Relaxed structures: Pm-3m SrTl(110) on F-43m AlP(110)

1 cell of SrTl(110) on 1 of AlP(110), with [001] along [1-10]; the film is strained by −4.2% and −4.2% in the plane and +2.2% along its normal. The learned potential PET-MAD placed the film on the substrate, for up to three pairs of terminations. DFT then relaxed up to 6 Å on each side of the interface, with the rest of the substrate held and the rest of the film rigid, and the same atoms of each slab alone.

The interface (10 Al, 10 P, 5 Sr and 5 Tl atoms), relaxed in r2SCAN+rVV10:
30
Lattice="3.8633 0 0 0 5.4636 0 0 0 44.8" pbc="T T F"
P 3.858 1.223 6.556
Al 1.927 2.326 7.163
Al 3.863 0.003 8.578
P 1.93 4.099 8.672
P 0 1.342 10.571
Al 1.933 2.717 10.61
Al 0 0 12.518
P 1.932 4.098 12.518
P 0 1.366 14.449
Al 1.932 2.732 14.449
Al 0 0 16.381
P 1.932 4.098 16.381
P 0 1.366 18.313
Al 1.932 2.732 18.313
P 1.93 4.09 20.236
Al 3.862 5.452 20.246
P 3.86 1.362 22.188
Al 1.929 2.721 22.159
P 1.927 4.018 24.106
Al 3.859 5.442 24.101
Sr 3.854 2.931 26.236
Tl 1.92 0.285 26.694
Tl 1.918 3.068 29.159
Sr 3.849 0.35 29.485
Tl 1.917 0.415 32.317
Sr 3.849 3.147 32.317
Sr 3.849 0.41 35.136
Tl 1.923 3.143 35.513
Tl 1.917 0.447 37.952
Sr 3.85 3.173 38.396

The strained slab of Pm-3m SrTl(110) alone (5 Sr and 5 Tl atoms), relaxed in r2SCAN+rVV10:
10
Lattice="3.8633 0 0 0 5.4636 0 0 0 25.6" pbc="T T F"
Sr 3.847 2.934 6.797
Tl 1.914 0.201 7.115
Tl 1.916 2.935 9.651
Sr 3.846 0.202 9.938
Tl 1.913 0.196 12.789
Sr 3.844 2.928 12.789
Sr 3.844 0.191 15.608
Tl 1.919 2.924 15.985
Tl 1.912 0.228 18.424
Sr 3.845 2.954 18.868
